Relaxed structures from a DFT study of an adatom of O on free-standing monolayer WSi2N4

They can include metastable forms and reference structures, such as a clean host or a free molecule. Learned potentials proposed many of the starting structures, and made any amorphous part.

A slab (N144OSi72W36, charge +2), relaxed in r2SCAN+rVV10:
253
Lattice="17.354 0 0 -8.677 15.029 0 0 0 23" pbc="T T F"
N 1.445 0.833 6.902
N 4.337 0.835 6.905
N 7.23 0.835 6.9
N 10.124 0.835 6.905
N 13.016 0.833 6.903
N 15.907 0.843 6.876
N 0 3.343 6.898
N 2.892 3.338 6.901
N 5.784 3.339 6.903
N 8.676 3.339 6.903
N 11.569 3.339 6.901
N 14.461 3.343 6.898
N -1.447 5.847 6.896
N 1.446 5.846 6.9
N 4.338 5.844 6.903
N 7.23 5.844 6.9
N 10.122 5.844 6.903
N 13.014 5.845 6.901
N -2.893 8.35 6.9
N 2.892 8.349 6.9
N 5.785 8.35 6.904
N 8.676 8.35 6.904
N 11.568 8.349 6.9
N -0.001 8.35 6.9
N -4.337 10.854 6.9
N -1.447 10.854 6.897
N 1.444 10.854 6.9
N 4.337 10.853 6.902
N 7.23 10.856 6.901
N 10.124 10.853 6.902
N -5.784 13.358 6.899
N -2.892 13.359 6.903
N -0.001 13.359 6.903
N 2.89 13.358 6.9
N 5.778 13.356 6.881
N 8.683 13.356 6.881
Si 7.23 14.196 7.336
Si -0.003 1.671 7.373
Si 2.889 1.669 7.38
Si 5.784 1.669 7.379
Si 8.676 1.67 7.379
Si 11.571 1.669 7.38
Si 14.463 1.672 7.373
Si -1.447 4.178 7.375
Si 1.446 4.176 7.376
Si 4.338 4.174 7.379
Si 7.23 4.175 7.379
Si 10.123 4.174 7.379
Si 13.015 4.175 7.377
Si -2.892 6.68 7.376
Si -0.001 6.68 7.376
Si 2.892 6.68 7.378
Si 5.785 6.679 7.38
Si 8.675 6.679 7.38
Si 11.568 6.68 7.379
Si -4.34 9.184 7.377
Si -1.447 9.185 7.376
Si 1.446 9.184 7.377
Si 4.338 9.184 7.38
Si 7.23 9.186 7.381
Si 10.123 9.184 7.38
Si -5.784 11.688 7.377
Si -2.892 11.688 7.377
Si -0.002 11.688 7.378
Si 2.89 11.688 7.377
Si 5.783 11.691 7.375
Si 8.678 11.69 7.375
Si -7.231 14.191 7.377
Si -4.339 14.193 7.378
Si -1.447 14.195 7.378
Si 1.446 14.193 7.379
Si 4.338 14.191 7.377
N -0.003 1.678 9.117
N 2.881 1.67 9.125
N 5.785 1.669 9.123
N 8.676 1.667 9.123
N 11.577 1.671 9.124
N 14.464 1.678 9.117
N -1.448 4.184 9.118
N 1.448 4.176 9.119
N 4.338 4.171 9.122
N 7.23 4.176 9.122
N 10.124 4.172 9.122
N 13.013 4.175 9.12
N -2.892 6.681 9.119
N -0.001 6.68 9.119
N 2.891 6.68 9.121
N 5.787 6.68 9.122
N 8.674 6.679 9.122
N 11.568 6.681 9.121
N -4.34 9.182 9.12
N -1.447 9.186 9.12
N 1.446 9.183 9.12
N 4.336 9.182 9.124
N 7.23 9.19 9.124
N 10.126 9.183 9.124
N -5.781 11.688 9.119
N -2.888 11.687 9.121
N -0.005 11.686 9.121
N 2.885 11.688 9.119
N 5.781 11.691 9.121
N 8.679 11.689 9.12
N -7.221 14.182 9.124
N -4.341 14.191 9.121
N -1.448 14.198 9.121
N 1.448 14.192 9.122
N 4.33 14.181 9.125
N 7.23 14.197 9.067
W 14.485 -0.001 10.359
W -1.446 2.515 10.362
W 1.439 2.511 10.366
W 4.339 2.499 10.368
W 7.23 2.512 10.368
W 10.121 2.499 10.368
W 13.02 2.51 10.366
W 0.004 5.01 10.365
W 2.892 5.015 10.366
W 5.778 5.005 10.368
W 8.683 5.006 10.368
W 11.567 5.015 10.366
W 14.456 5.009 10.365
W -4.333 7.51 10.366
W -1.448 7.523 10.366
W 1.44 7.509 10.366
W 4.344 7.51 10.367
W 7.23 7.523 10.369
W 10.117 7.509 10.367
W -5.783 10.023 10.366
W -2.9 10.013 10.367
W 0.007 10.014 10.367
W 2.889 10.023 10.366
W 5.779 10.023 10.368
W 8.681 10.022 10.369
W -7.225 12.518 10.368
W -4.331 12.519 10.366
W -1.447 12.534 10.367
W 1.438 12.519 10.367
W 4.33 12.516 10.369
W 7.233 12.533 10.361
W -5.785 15.022 10.369
W -2.9 15.025 10.367
W 0.006 15.026 10.367
W 2.894 15.023 10.37
W 8.651 15.023 10.359
N 7.23 14.204 11.469
N -0.01 1.667 11.604
N 2.88 1.669 11.611
N 5.785 1.668 11.612
N 8.676 1.667 11.612
N 11.579 1.669 11.612
N 14.472 1.667 11.606
N -1.448 4.183 11.606
N 1.447 4.176 11.609
N 4.337 4.171 11.612
N 7.23 4.176 11.613
N 10.124 4.172 11.612
N 13.014 4.175 11.609
N -2.891 6.68 11.611
N -0.001 6.679 11.611
N 2.891 6.68 11.611
N 5.786 6.68 11.612
N 8.675 6.679 11.612
N 11.568 6.68 11.611
N -4.34 9.182 11.613
N -1.448 9.186 11.612
N 1.447 9.183 11.612
N 4.334 9.181 11.608
N 7.23 9.191 11.613
N 10.127 9.182 11.608
N -5.781 11.687 11.611
N -2.889 11.687 11.611
N -0.004 11.685 11.611
N 2.885 11.686 11.612
N 5.78 11.702 11.61
N 8.679 11.7 11.611
N -7.23 14.177 11.608
N -4.339 14.191 11.611
N -1.448 14.197 11.612
N 1.446 14.192 11.611
N 4.338 14.174 11.609
Si -0.025 1.634 13.362
Si 14.485 1.634 13.364
Si 2.879 1.663 13.36
Si 5.781 1.667 13.359
Si 8.679 1.667 13.359
Si 11.581 1.663 13.361
Si -1.447 4.163 13.357
Si 1.44 4.166 13.357
Si 4.334 4.171 13.358
Si 7.23 4.175 13.359
Si 10.126 4.171 13.358
Si 13.021 4.165 13.357
Si -2.892 6.675 13.358
Si -0.002 6.675 13.358
Si 2.891 6.679 13.358
Si 5.785 6.681 13.359
Si 8.675 6.682 13.359
Si 11.569 6.679 13.358
Si -4.342 9.184 13.359
Si -1.447 9.184 13.359
Si 1.448 9.184 13.359
Si 4.341 9.192 13.356
Si 7.23 9.197 13.361
Si 10.119 9.193 13.356
Si -5.795 11.693 13.361
Si -2.895 11.689 13.359
Si 0.001 11.688 13.359
Si 2.9 11.693 13.362
Si 5.801 11.729 13.37
Si 8.658 11.73 13.371
Si -7.278 14.185 13.371
Si -4.35 14.191 13.358
Si -1.447 14.194 13.359
Si 1.456 14.191 13.358
Si 4.383 14.184 13.372
N 1.439 0.829 13.826
N 4.334 0.834 13.827
N 7.23 0.835 13.833
N 10.126 0.834 13.828
N 13.022 0.829 13.826
N -0.001 3.328 13.814
N 2.889 3.336 13.829
N 5.783 3.338 13.83
N 8.677 3.338 13.83
N 11.571 3.336 13.83
N 14.462 3.328 13.815
N -1.447 5.839 13.83
N 1.445 5.84 13.828
N 4.338 5.843 13.829
N 7.23 5.844 13.833
N 10.122 5.843 13.829
N 13.015 5.84 13.827
N -2.894 8.348 13.829
N 0 8.348 13.829
N 2.894 8.35 13.83
N 11.566 8.35 13.83
N 5.785 8.351 13.828
N 8.675 8.351 13.827
N -4.342 10.855 13.829
N -1.447 10.854 13.833
N 1.448 10.854 13.83
N 4.346 10.858 13.817
N 7.23 10.86 13.831
N 10.113 10.858 13.817
N -5.795 13.362 13.819
N -2.896 13.36 13.828
N 0.002 13.36 13.828
N 2.9 13.362 13.82
N 15.908 0.823 13.862
N 5.786 13.356 13.888
N 8.671 13.359 13.887
Si 7.227 14.197 14.582
O 7.22 14.281 16.124

A slab (N144OSi72W36, charge +2), relaxed in r2SCAN+rVV10:
253
Lattice="17.354 0 0 -8.677 15.029 0 0 0 23" pbc="T T F"
N 1.445 0.833 6.903
N 4.337 0.835 6.906
N 7.231 0.835 6.901
N 10.124 0.835 6.906
N 13.016 0.833 6.903
N 15.908 0.843 6.877
N 0 3.343 6.899
N 2.892 3.339 6.902
N 5.785 3.339 6.904
N 8.677 3.339 6.904
N 11.569 3.339 6.902
N 14.461 3.343 6.899
N -1.446 5.847 6.897
N 1.446 5.846 6.902
N 4.339 5.844 6.904
N 7.231 5.844 6.901
N 10.122 5.844 6.904
N 13.015 5.846 6.902
N 2.893 8.35 6.901
N 5.785 8.35 6.905
N 8.676 8.35 6.905
N 11.568 8.35 6.901
N -2.892 8.35 6.901
N 0 8.35 6.901
N -4.337 10.854 6.901
N -1.446 10.854 6.898
N 1.444 10.854 6.901
N 4.337 10.853 6.903
N 7.231 10.856 6.902
N 10.124 10.853 6.903
N -5.783 13.358 6.901
N -2.892 13.359 6.904
N -0.001 13.359 6.904
N 2.891 13.358 6.901
N 5.778 13.356 6.882
N 8.683 13.356 6.882
Si 7.231 14.196 7.336
Si -0.002 1.672 7.374
Si 2.89 1.669 7.381
Si 5.785 1.67 7.381
Si 8.676 1.67 7.381
Si 11.571 1.669 7.381
Si 14.464 1.672 7.374
Si -1.446 4.178 7.376
Si 1.446 4.176 7.377
Si 4.338 4.174 7.38
Si 7.231 4.175 7.38
Si 10.123 4.174 7.38
Si 13.015 4.176 7.377
Si -2.892 6.68 7.377
Si -0.001 6.68 7.377
Si 2.893 6.68 7.38
Si 5.786 6.679 7.381
Si 8.676 6.679 7.381
Si 11.569 6.68 7.379
Si -4.339 9.184 7.378
Si -1.446 9.185 7.378
Si 1.446 9.184 7.378
Si 4.338 9.184 7.381
Si 7.231 9.186 7.382
Si 10.123 9.184 7.381
Si -5.783 11.689 7.378
Si -2.891 11.688 7.379
Si -0.002 11.688 7.379
Si 2.891 11.689 7.378
Si 5.783 11.691 7.376
Si 8.678 11.691 7.376
Si -7.231 14.191 7.378
Si -4.339 14.193 7.38
Si -1.446 14.195 7.38
Si 1.446 14.194 7.38
Si 4.338 14.191 7.378
N -0.003 1.678 9.118
N 2.882 1.67 9.125
N 5.785 1.668 9.124
N 8.676 1.668 9.124
N 11.578 1.67 9.125
N 14.464 1.678 9.117
N -1.447 4.185 9.119
N 1.448 4.176 9.12
N 4.338 4.171 9.123
N 7.23 4.176 9.124
N 10.124 4.172 9.123
N 13.013 4.176 9.12
N -2.891 6.681 9.12
N -0.001 6.681 9.12
N 2.892 6.681 9.122
N 5.787 6.679 9.124
N 8.674 6.679 9.123
N 11.569 6.681 9.122
N -4.34 9.183 9.121
N -1.447 9.187 9.121
N 1.447 9.183 9.121
N 4.336 9.183 9.125
N 7.231 9.19 9.124
N 10.126 9.183 9.125
N -5.78 11.688 9.12
N -2.888 11.687 9.122
N -0.005 11.686 9.122
N 2.886 11.688 9.12
N 5.782 11.69 9.122
N 8.679 11.69 9.121
N -7.221 14.182 9.125
N -4.341 14.192 9.122
N -1.447 14.198 9.123
N 1.449 14.192 9.122
N 4.329 14.181 9.126
N 7.23 14.198 9.067
W -1.446 2.515 10.363
W 1.44 2.511 10.367
W 4.34 2.499 10.369
W 7.23 2.512 10.369
W 10.121 2.499 10.369
W 13.021 2.511 10.367
W 0.005 5.01 10.366
W 2.893 5.015 10.367
W 5.778 5.006 10.369
W 8.683 5.006 10.369
W 11.568 5.016 10.367
W 14.456 5.01 10.366
W -4.332 7.51 10.367
W -1.447 7.523 10.367
W 1.44 7.51 10.367
W 4.344 7.51 10.368
W 7.23 7.524 10.369
W 10.117 7.51 10.368
W -5.783 10.023 10.367
W -2.9 10.014 10.368
W 0.007 10.014 10.368
W 2.89 10.023 10.367
W 5.78 10.023 10.369
W 8.681 10.023 10.369
W -7.224 12.517 10.369
W -4.331 12.519 10.367
W -1.447 12.534 10.368
W 1.438 12.519 10.367
W 4.331 12.517 10.369
W 7.231 12.533 10.362
W -5.786 15.023 10.37
W -2.9 15.026 10.368
W 0.007 15.026 10.368
W 2.894 15.023 10.37
W 5.809 15.027 10.36
W 8.652 15.025 10.359
N 7.23 14.205 11.469
N -0.01 1.667 11.605
N 2.881 1.669 11.612
N 5.785 1.668 11.613
N 8.676 1.667 11.613
N 11.58 1.669 11.612
N 14.471 1.667 11.606
N -1.447 4.183 11.607
N 1.447 4.176 11.61
N 4.337 4.172 11.613
N 7.23 4.176 11.614
N 10.125 4.172 11.613
N 13.014 4.176 11.61
N -2.891 6.679 11.612
N -0.002 6.679 11.612
N 2.892 6.68 11.612
N 5.786 6.68 11.613
N 8.675 6.679 11.613
N 11.569 6.68 11.612
N -4.34 9.182 11.613
N -1.447 9.186 11.613
N 1.447 9.183 11.613
N 4.334 9.182 11.608
N 7.23 9.191 11.614
N 10.127 9.182 11.608
N -5.78 11.687 11.612
N -2.888 11.686 11.612
N -0.004 11.686 11.612
N 2.886 11.687 11.612
N 5.781 11.702 11.611
N 8.679 11.701 11.611
N -7.231 14.176 11.61
N -4.339 14.191 11.612
N -1.447 14.198 11.613
N 1.447 14.192 11.612
N 4.338 14.175 11.61
Si -0.024 1.635 13.363
Si 14.485 1.635 13.363
Si 2.88 1.663 13.361
Si 5.782 1.667 13.36
Si 8.679 1.667 13.36
Si 11.581 1.663 13.361
Si -1.446 4.164 13.358
Si 1.44 4.166 13.358
Si 4.334 4.172 13.359
Si 7.231 4.175 13.36
Si 10.127 4.172 13.359
Si 13.021 4.166 13.357
Si -2.891 6.675 13.359
Si -0.002 6.675 13.359
Si 2.892 6.68 13.358
Si 5.785 6.682 13.359
Si 8.676 6.682 13.359
Si 11.569 6.68 13.358
Si -4.342 9.185 13.36
Si -1.447 9.184 13.359
Si 1.449 9.184 13.36
Si 4.342 9.192 13.357
Si 7.231 9.197 13.361
Si 10.119 9.192 13.357
Si -5.794 11.693 13.362
Si -2.895 11.689 13.36
Si 0.001 11.689 13.36
Si 2.901 11.693 13.362
Si 5.802 11.729 13.371
Si 8.659 11.73 13.371
Si -7.277 14.184 13.373
Si -4.35 14.192 13.359
Si -1.447 14.194 13.36
Si 1.457 14.192 13.359
Si 4.384 14.184 13.373
N 1.439 0.829 13.827
N 4.334 0.834 13.828
N 7.231 0.835 13.834
N 10.127 0.834 13.828
N 13.022 0.829 13.827
N -0.001 3.328 13.815
N 2.89 3.336 13.83
N 5.784 3.339 13.831
N 8.677 3.339 13.831
N 11.571 3.336 13.83
N 14.462 3.328 13.816
N -1.447 5.839 13.831
N 1.446 5.841 13.828
N 4.338 5.843 13.83
N 7.231 5.844 13.834
N 10.123 5.843 13.83
N 13.015 5.841 13.828
N -2.893 8.348 13.83
N 0 8.348 13.83
N 2.895 8.35 13.831
N 5.786 8.351 13.828
N 8.675 8.351 13.828
N 11.566 8.35 13.831
N -4.342 10.855 13.83
N -1.447 10.854 13.834
N 1.448 10.855 13.83
N 4.347 10.858 13.818
N 7.23 10.86 13.832
N 10.114 10.858 13.818
N -5.794 13.362 13.82
N -2.895 13.36 13.829
N 0.002 13.36 13.829
N 2.901 13.362 13.82
N 15.908 0.824 13.861
N 5.788 13.357 13.89
N 8.672 13.358 13.889
Si 7.23 14.2 14.582
O 7.227 14.293 16.123

A slab (N144OSi72W36, charge +1, net moment 1 μB), relaxed in r2SCAN+rVV10:
253
Lattice="17.354 0 0 -8.677 15.029 0 0 0 23" pbc="T T F"
N 15.908 0.842 6.935
N 5.779 13.356 6.936
N 8.683 13.356 6.936
N 1.445 0.834 6.958
N 4.338 0.835 6.96
N 7.231 0.836 6.958
N 10.124 0.835 6.96
N 13.016 0.834 6.958
N 0 3.342 6.955
N 2.892 3.339 6.958
N 5.785 3.34 6.957
N 8.677 3.34 6.957
N 11.569 3.339 6.958
N 14.461 3.341 6.955
N -1.446 5.846 6.952
N 1.447 5.845 6.955
N 4.339 5.844 6.957
N 7.231 5.844 6.956
N 10.123 5.844 6.957
N 13.015 5.845 6.956
N 2.893 8.349 6.955
N 5.785 8.35 6.958
N 11.569 8.349 6.956
N -2.892 8.35 6.953
N 0 8.35 6.953
N 8.676 8.35 6.958
N -4.338 10.854 6.954
N -1.446 10.855 6.953
N 1.445 10.854 6.954
N 4.337 10.854 6.956
N 7.231 10.855 6.957
N 10.124 10.854 6.956
N -5.783 13.359 6.957
N -2.893 13.36 6.958
N 0 13.36 6.958
N 2.891 13.359 6.957
Si -0.002 1.67 7.439
Si 2.891 1.669 7.444
Si 5.784 1.67 7.443
Si 8.677 1.67 7.443
Si 11.571 1.669 7.444
Si 14.463 1.67 7.439
Si -1.446 4.177 7.438
Si 1.446 4.175 7.441
Si 4.339 4.174 7.442
Si 7.231 4.175 7.442
Si 10.123 4.174 7.442
Si 13.015 4.175 7.441
Si -2.892 6.681 7.439
Si 0 6.681 7.439
Si 2.893 6.68 7.441
Si 5.785 6.679 7.442
Si 8.676 6.679 7.442
Si 11.569 6.68 7.441
Si -4.338 9.185 7.439
Si -1.446 9.185 7.439
Si 1.446 9.185 7.439
Si 4.338 9.184 7.441
Si 7.231 9.186 7.443
Si 10.123 9.184 7.441
Si -5.784 11.689 7.44
Si -2.892 11.689 7.44
Si 0 11.689 7.44
Si 2.891 11.689 7.44
Si 5.784 11.691 7.439
Si 8.678 11.691 7.439
Si -7.232 14.193 7.44
Si -4.339 14.194 7.443
Si -1.446 14.195 7.442
Si 1.446 14.194 7.443
Si 4.339 14.193 7.44
Si 7.231 14.195 7.401
N 7.231 14.195 9.129
N -0.003 1.675 9.179
N 2.889 1.668 9.183
N 5.784 1.67 9.181
N 8.678 1.67 9.181
N 11.573 1.668 9.183
N 14.464 1.675 9.179
N -1.446 4.182 9.177
N 1.446 4.176 9.18
N 4.338 4.174 9.18
N 7.231 4.174 9.18
N 10.123 4.174 9.18
N 13.015 4.175 9.18
N -2.892 6.682 9.177
N 0 6.682 9.177
N 2.892 6.68 9.178
N 5.785 6.68 9.18
N 8.676 6.68 9.18
N 11.569 6.68 9.178
N -4.337 9.184 9.177
N -1.446 9.185 9.177
N 1.444 9.184 9.177
N 4.337 9.184 9.181
N 7.231 9.188 9.182
N 10.124 9.185 9.181
N -5.78 11.687 9.179
N -2.891 11.688 9.178
N -0.002 11.688 9.178
N 2.888 11.687 9.178
N 5.78 11.689 9.179
N 8.682 11.689 9.179
N -7.228 14.189 9.181
N -4.34 14.193 9.183
N -1.446 14.194 9.18
N 1.447 14.193 9.183
N 4.335 14.189 9.181
W 5.785 -0.001 10.428
W 8.676 -0.001 10.428
W -1.446 2.515 10.423
W 1.441 2.508 10.426
W 4.335 2.502 10.428
W 7.231 2.504 10.428
W 10.127 2.502 10.428
W 13.02 2.508 10.426
W -2.893 5.014 10.424
W 0 5.014 10.424
W 2.893 5.012 10.426
W 5.784 5.01 10.427
W 8.678 5.01 10.427
W 11.568 5.012 10.426
W -4.337 7.516 10.425
W -1.446 7.517 10.425
W 1.444 7.516 10.425
W 4.338 7.513 10.426
W 7.231 7.519 10.427
W 10.124 7.513 10.426
W -5.782 10.018 10.425
W -2.891 10.019 10.426
W -0.001 10.019 10.426
W 2.889 10.018 10.425
W 5.779 10.023 10.426
W 8.682 10.023 10.426
W -7.225 12.52 10.425
W -4.335 12.522 10.426
W -1.446 12.523 10.427
W 1.443 12.522 10.426
W 4.333 12.52 10.425
W 7.231 12.548 10.418
W -5.787 15.023 10.429
W 2.895 15.023 10.429
W 5.804 15.017 10.418
W 8.657 15.018 10.418
N 7.231 14.196 11.554
N -0.013 1.667 11.667
N 2.886 1.668 11.673
N 5.784 1.669 11.675
N 8.678 1.669 11.675
N 11.575 1.668 11.673
N 14.475 1.667 11.667
N -1.446 4.182 11.668
N 1.446 4.177 11.669
N 4.337 4.175 11.674
N 7.231 4.175 11.675
N 10.124 4.175 11.674
N 13.015 4.177 11.669
N -2.892 6.682 11.673
N -0.001 6.682 11.673
N 2.892 6.68 11.673
N 5.784 6.681 11.673
N 8.677 6.681 11.673
N 11.569 6.681 11.673
N -4.337 9.184 11.673
N -1.446 9.185 11.673
N 1.445 9.184 11.673
N 4.337 9.183 11.669
N 7.231 9.191 11.671
N 10.125 9.184 11.669
N -5.78 11.687 11.67
N -2.891 11.688 11.674
N -0.002 11.688 11.674
N 2.887 11.686 11.67
N 5.784 11.7 11.668
N 8.678 11.701 11.668
N -7.243 14.184 11.673
N -4.338 14.192 11.671
N -1.446 14.194 11.674
N 1.446 14.192 11.671
N 4.351 14.184 11.673
Si -0.007 1.654 13.406
Si 2.885 1.665 13.415
Si 5.783 1.669 13.414
Si 8.679 1.669 13.414
Si 11.576 1.665 13.415
Si 14.469 1.654 13.406
Si -1.446 4.171 13.41
Si 1.444 4.172 13.409
Si 4.337 4.174 13.413
Si 7.231 4.175 13.414
Si 10.125 4.174 13.413
Si 13.018 4.172 13.41
Si -2.892 6.679 13.412
Si 0 6.679 13.412
Si 2.893 6.681 13.412
Si 5.785 6.681 13.413
Si 8.677 6.681 13.413
Si 11.569 6.681 13.412
Si -4.34 9.186 13.413
Si -1.446 9.185 13.413
Si 1.448 9.186 13.413
Si 4.342 9.191 13.409
Si 7.231 9.191 13.413
Si 10.12 9.191 13.41
Si -5.792 11.693 13.412
Si -2.894 11.69 13.413
Si 0.002 11.69 13.413
Si 2.899 11.693 13.412
Si 5.8 11.714 13.409
Si 8.661 11.714 13.409
Si -7.265 14.19 13.418
Si -4.347 14.193 13.412
Si -1.446 14.194 13.414
Si 1.455 14.193 13.412
Si 4.373 14.19 13.418
N 1.439 0.832 13.895
N 4.335 0.834 13.895
N 7.231 0.835 13.897
N 10.127 0.834 13.895
N 13.023 0.832 13.895
N 15.908 0.85 13.926
N 0 3.335 13.881
N 2.89 3.338 13.894
N 5.784 3.339 13.897
N 8.678 3.339 13.897
N 11.571 3.338 13.894
N 14.461 3.335 13.881
N -1.446 5.843 13.894
N 1.447 5.844 13.893
N 4.339 5.845 13.895
N 7.231 5.845 13.897
N 10.123 5.845 13.896
N 13.015 5.844 13.894
N -2.893 8.35 13.896
N 0.001 8.35 13.896
N 2.895 8.352 13.894
N 5.786 8.352 13.893
N 8.676 8.352 13.893
N 11.566 8.352 13.894
N -4.342 10.856 13.895
N -1.446 10.856 13.897
N 1.45 10.856 13.895
N 4.347 10.859 13.881
N 7.231 10.859 13.894
N 10.114 10.859 13.881
N -5.795 13.363 13.885
N -2.896 13.361 13.895
N 0.003 13.361 13.895
N 2.902 13.363 13.885
N 5.785 13.348 13.96
N 8.677 13.349 13.96
Si 7.23 14.21 14.477
O 7.229 14.497 16.065

A slab (N144OSi72W36), relaxed in r2SCAN+rVV10:
253
Lattice="17.354 0 0 -8.677 15.029 0 0 0 23" pbc="T T F"
N 15.908 0.842 6.848
N 5.778 13.356 6.848
N 8.683 13.356 6.848
N 1.445 0.834 6.87
N 4.337 0.835 6.87
N 7.231 0.835 6.867
N 10.124 0.835 6.87
N 13.017 0.834 6.87
N 0 3.341 6.868
N 2.892 3.338 6.87
N 5.784 3.34 6.866
N 8.677 3.34 6.866
N 11.57 3.338 6.87
N 14.461 3.341 6.868
N -1.446 5.845 6.864
N 1.446 5.844 6.867
N 4.339 5.844 6.867
N 7.231 5.845 6.866
N 10.123 5.844 6.867
N 13.015 5.844 6.867
N -2.892 8.349 6.863
N 0 8.349 6.863
N 2.893 8.349 6.867
N 11.569 8.349 6.867
N 5.785 8.351 6.87
N 8.676 8.351 6.87
N -4.338 10.854 6.864
N -1.446 10.854 6.863
N 1.446 10.854 6.864
N 4.338 10.854 6.868
N 7.231 10.856 6.87
N 10.124 10.854 6.868
N -5.784 13.359 6.868
N -2.893 13.36 6.867
N 0 13.36 6.867
N 2.891 13.359 6.868
Si 7.231 14.194 7.321
Si -0.002 1.67 7.361
Si 2.89 1.669 7.364
Si 5.784 1.67 7.36
Si 8.677 1.67 7.36
Si 11.571 1.669 7.364
Si 14.464 1.67 7.361
Si -1.446 4.176 7.36
Si 1.446 4.175 7.361
Si 4.338 4.174 7.36
Si 7.231 4.175 7.359
Si 10.123 4.174 7.36
Si 13.016 4.175 7.361
Si -2.892 6.68 7.358
Si 0 6.68 7.358
Si 2.893 6.679 7.359
Si 5.785 6.68 7.36
Si 8.676 6.68 7.36
Si 11.569 6.679 7.359
Si -4.338 9.184 7.358
Si -1.446 9.184 7.357
Si 1.446 9.184 7.358
Si 4.338 9.185 7.361
Si 7.231 9.187 7.364
Si 10.123 9.185 7.361
Si -5.784 11.689 7.36
Si -2.892 11.689 7.358
Si 0 11.689 7.358
Si 2.891 11.689 7.36
Si 5.783 11.691 7.361
Si 8.678 11.691 7.361
Si -7.232 14.192 7.361
Si -4.339 14.194 7.361
Si -1.446 14.194 7.359
Si 1.446 14.194 7.361
Si 4.339 14.192 7.361
N 7.231 14.194 9.043
N -0.003 1.676 9.097
N 2.887 1.667 9.099
N 5.783 1.67 9.094
N 8.678 1.67 9.094
N 11.574 1.667 9.099
N 14.464 1.676 9.097
N -1.446 4.181 9.094
N 1.445 4.176 9.096
N 4.338 4.174 9.094
N 7.231 4.175 9.093
N 10.124 4.174 9.094
N 13.016 4.176 9.096
N -2.892 6.682 9.092
N -0.001 6.682 9.092
N 2.892 6.68 9.093
N 5.785 6.68 9.094
N 8.676 6.68 9.094
N 11.57 6.68 9.093
N -4.336 9.183 9.092
N -1.446 9.184 9.091
N 1.443 9.183 9.092
N 4.336 9.185 9.096
N 7.231 9.19 9.099
N 10.125 9.185 9.096
N -5.78 11.686 9.094
N -2.89 11.687 9.092
N -0.002 11.687 9.092
N 2.887 11.686 9.094
N 5.778 11.689 9.097
N 8.683 11.689 9.097
N -7.228 14.188 9.097
N -4.338 14.192 9.096
N -1.446 14.193 9.093
N 1.445 14.192 9.096
N 4.335 14.188 9.097
W 5.786 -0.001 10.341
W 8.675 -0.001 10.341
W -1.446 2.513 10.344
W 1.439 2.508 10.345
W 4.334 2.502 10.343
W 7.231 2.504 10.342
W 10.127 2.502 10.343
W 13.023 2.508 10.345
W -2.892 5.014 10.341
W -0.001 5.014 10.341
W 2.892 5.011 10.341
W 5.784 5.01 10.342
W 8.677 5.01 10.342
W 11.569 5.011 10.341
W -4.337 7.515 10.341
W -1.446 7.516 10.341
W 1.444 7.515 10.341
W 4.337 7.513 10.341
W 7.231 7.52 10.343
W 10.124 7.513 10.341
W -5.781 10.017 10.341
W -2.891 10.018 10.341
W -0.002 10.018 10.341
W 2.888 10.017 10.341
W 5.778 10.024 10.345
W 8.683 10.024 10.345
W -7.224 12.52 10.344
W -4.335 12.522 10.341
W -1.446 12.522 10.341
W 1.442 12.522 10.342
W 4.331 12.52 10.344
W 7.231 12.546 10.338
W -5.786 15.021 10.345
W 2.893 15.021 10.345
W 5.803 15.018 10.338
W 8.658 15.018 10.338
N 7.231 14.194 11.455
N -0.01 1.668 11.586
N 2.887 1.667 11.588
N 5.784 1.669 11.589
N 8.677 1.669 11.589
N 11.574 1.667 11.588
N 14.472 1.669 11.586
N -1.446 4.182 11.586
N 1.446 4.178 11.585
N 4.337 4.174 11.589
N 7.231 4.175 11.589
N 10.124 4.174 11.589
N 13.015 4.178 11.585
N -2.892 6.682 11.59
N -0.001 6.682 11.59
N 2.892 6.68 11.588
N 5.784 6.68 11.589
N 8.677 6.68 11.589
N 11.569 6.68 11.589
N -4.336 9.183 11.59
N -1.446 9.184 11.59
N 1.443 9.183 11.589
N 4.335 9.182 11.585
N 7.231 9.19 11.588
N 10.126 9.183 11.585
N -5.778 11.685 11.586
N -2.89 11.688 11.59
N -0.002 11.688 11.59
N 2.885 11.685 11.586
N 5.78 11.699 11.587
N 8.681 11.699 11.587
N -7.237 14.186 11.587
N -4.336 14.193 11.585
N -1.446 14.194 11.589
N 1.443 14.193 11.585
N 4.344 14.186 11.587
Si -0.034 1.628 13.344
Si 14.495 1.628 13.344
Si 2.877 1.661 13.33
Si 5.781 1.668 13.327
Si 8.681 1.668 13.327
Si 11.584 1.661 13.33
Si -1.446 4.162 13.331
Si 1.439 4.165 13.326
Si 4.335 4.172 13.327
Si 7.231 4.175 13.327
Si 10.126 4.172 13.327
Si 13.023 4.165 13.326
Si -2.892 6.676 13.328
Si -0.001 6.676 13.328
Si 2.892 6.68 13.327
Si 5.785 6.684 13.327
Si 8.676 6.684 13.327
Si 11.569 6.68 13.327
Si -4.341 9.187 13.328
Si -1.446 9.185 13.328
Si 1.449 9.187 13.328
Si 4.343 9.196 13.326
Si 7.231 9.201 13.33
Si 10.118 9.196 13.326
Si -5.796 11.696 13.331
Si -2.896 11.691 13.328
Si 0.003 11.691 13.328
Si 2.903 11.696 13.331
Si 5.804 11.739 13.344
Si 8.657 11.739 13.344
Si -7.285 14.186 13.344
Si -4.351 14.193 13.326
Si -1.446 14.194 13.327
Si 1.458 14.193 13.326
Si 4.392 14.186 13.345
N 1.44 0.832 13.81
N 4.335 0.835 13.81
N 7.231 0.836 13.813
N 10.127 0.835 13.81
N 13.022 0.832 13.81
N 0 3.33 13.798
N 2.89 3.337 13.81
N 5.784 3.34 13.813
N 8.677 3.34 13.813
N 11.571 3.337 13.81
N 14.461 3.33 13.798
N -1.446 5.841 13.813
N 1.446 5.841 13.811
N 4.339 5.844 13.812
N 7.231 5.845 13.813
N 10.122 5.844 13.813
N 13.015 5.841 13.811
N -2.894 8.349 13.814
N 0.001 8.349 13.814
N 2.895 8.351 13.811
N 5.786 8.353 13.81
N 8.675 8.353 13.81
N 11.566 8.351 13.811
N -4.342 10.856 13.813
N -1.446 10.856 13.814
N 1.449 10.856 13.813
N 4.347 10.859 13.798
N 7.231 10.861 13.81
N 10.114 10.859 13.798
N -5.793 13.364 13.798
N -2.895 13.361 13.811
N 0.003 13.361 13.811
N 2.901 13.364 13.798
N 15.908 0.833 13.87
N 5.787 13.36 13.871
N 8.674 13.36 13.871
Si 7.23 14.194 14.63
O 7.23 14.195 16.152
